Relaxed surfaces of Ba2CaPd3O6 (Fmmm)

Miller indices refer to the conventional cell with roughly a = 8.7 Å, b = 11.5 Å, c = 14.9 Å. A slab's termination, or an adsorbate's site, needn't be the most stable one. Unless it was free, the lattice is the bulk crystal's, which may come from another functional.

A (113) slab (12 Ba, 6 Ca, 36 O and 18 Pd atoms), relaxed in r2SCAN+rVV10:
72
Lattice="7.1747 0 0 -0.7796 12.7961 0 0 0 28.8131" pbc="T T F"
Ca 4.9 10.392 8.228
O 5.28 12.505 8.184
O 2.915 11.094 8.885
Ba 0.938 0.214 9.546
Ba 3.904 6.586 9.522
O -0.251 10.264 9.506
Pd 3.855 12.7 9.51
Pd 1.784 4.238 9.591
O 1.439 7.715 9.582
Pd -0.488 8.275 9.741
O 4.757 8.915 10.098
O 3.744 4.085 10.306
O 6.396 6.313 10.25
O 5.462 1.541 10.396
Pd 3.525 2.129 10.706
Ba 2.233 9.981 11.029
Pd 5.653 10.482 11.045
O 3.299 0.163 11.082
Pd 1.054 6.456 11.061
O 1.584 2.542 11.165
Ba 6.306 3.781 11.382
O -0.526 12.023 11.932
O 2.889 6.74 11.959
Ca 5.333 0.223 12.332
Ca 2.717 4.398 12.371
O 4.507 10.642 12.741
O 0.67 5.402 12.822
Ba 1.775 0.912 13.419
Ba 5.136 7.534 13.494
O 6.42 2.09 13.582
O 4.793 4.649 13.584
Pd 1.75 6.901 13.644
Pd 6.321 10.951 13.622
Pd 4.503 2.662 13.95
O 4.288 0.69 14.394
O 2.608 3.298 14.409
O 2.695 8.522 14.404
O 1.015 11.13 14.419
Pd 0.8 9.158 14.863
Pd 6.156 0.869 15.191
Pd 3.553 4.919 15.169
O 0.51 7.171 15.229
O 6.057 9.73 15.231
Ba 0.167 4.286 15.319
Ba 3.528 10.908 15.394
O 4.633 6.418 15.991
O 0.796 1.178 16.072
Ca 2.586 7.422 16.443
Ca -0.03 11.597 16.482
O 2.414 5.08 16.854
O 5.05 12.593 16.882
Ba 6.171 8.039 17.431
O 3.719 9.278 17.649
O 2.004 11.657 17.731
Pd 6.824 1.338 17.768
Ba 3.07 1.839 17.784
Pd 4.248 5.364 17.752
Pd 1.778 9.691 18.107
O -0.159 10.279 18.417
O 1.559 7.736 18.507
O 6.082 5.507 18.563
O 0.546 2.905 18.715
Pd 5.791 3.545 19.072
O 3.864 4.105 19.231
Pd 3.519 7.582 19.222
O 5.553 1.556 19.307
Ba 1.399 5.234 19.291
Ba 4.365 11.606 19.267
Pd 0.669 11.916 19.303
O 2.388 0.727 19.928
Ca 0.403 1.428 20.585
O 6.418 12.111 20.629

A (113) slab (12 Ba, 6 Ca, 36 O and 18 Pd atoms), relaxed in r2SCAN+rVV10:
72
Lattice="7.1747 0 0 -0.7796 12.7961 0 0 0 28.8131" pbc="T T F"
Ca 4.871 10.387 8.228
O 5.258 12.498 8.188
O 2.887 11.103 8.891
Ba 0.94 0.189 9.527
Ba 3.87 6.575 9.539
O -0.279 10.27 9.495
Pd 3.837 12.697 9.521
Pd 1.738 4.191 9.607
O 1.395 7.709 9.59
Pd 6.649 8.284 9.755
O 4.72 8.926 10.106
O 3.775 4.086 10.316
O 6.343 6.342 10.309
O 5.452 1.533 10.397
Pd 3.526 2.122 10.711
Ba 2.218 9.972 11.047
Pd 5.634 10.49 11.044
O 3.285 0.15 11.105
O 1.594 2.584 11.117
Pd 1.018 6.466 11.086
Ba 6.283 3.796 11.384
O -0.534 12.026 11.926
O 2.871 6.746 11.961
Ca 5.324 0.223 12.339
Ca 2.714 4.412 12.363
O 4.502 10.647 12.748
O 0.658 5.407 12.844
Ba 1.773 0.912 13.416
Ba 5.141 7.521 13.478
O 6.417 2.085 13.582
O 4.787 4.645 13.568
Pd 6.322 10.951 13.618
Pd 1.749 6.903 13.658
Pd 4.499 2.659 13.947
O 4.283 0.688 14.405
O 2.604 3.296 14.398
O 2.699 8.524 14.415
O 1.02 11.132 14.408
Pd 0.804 9.161 14.866
Pd 6.156 0.869 15.195
Pd 3.554 4.917 15.155
O 0.515 7.175 15.245
O 6.06 9.735 15.231
Ba 0.162 4.299 15.335
Ba 3.53 10.908 15.397
O 4.645 6.413 15.969
O 0.801 1.173 16.065
Ca 2.589 7.408 16.45
Ca -0.021 11.597 16.474
O 2.431 5.074 16.852
O 5.057 12.591 16.887
Ba 6.195 8.024 17.429
Pd 4.285 5.354 17.727
O 3.708 9.236 17.696
O 2.018 11.671 17.708
Pd 6.844 1.33 17.769
Ba 3.085 1.848 17.766
Pd 1.777 9.698 18.102
O -0.149 10.287 18.416
O 6.135 5.478 18.504
O 1.528 7.734 18.497
O 0.583 2.894 18.707
Pd 5.829 3.536 19.058
O 3.908 4.111 19.223
Pd 3.565 7.629 19.206
O 5.582 1.55 19.318
Ba 1.433 5.245 19.274
Ba 4.363 11.631 19.286
Pd 0.686 11.919 19.292
O 2.416 0.717 19.922
Ca 0.432 1.433 20.586
O -0.735 12.118 20.625
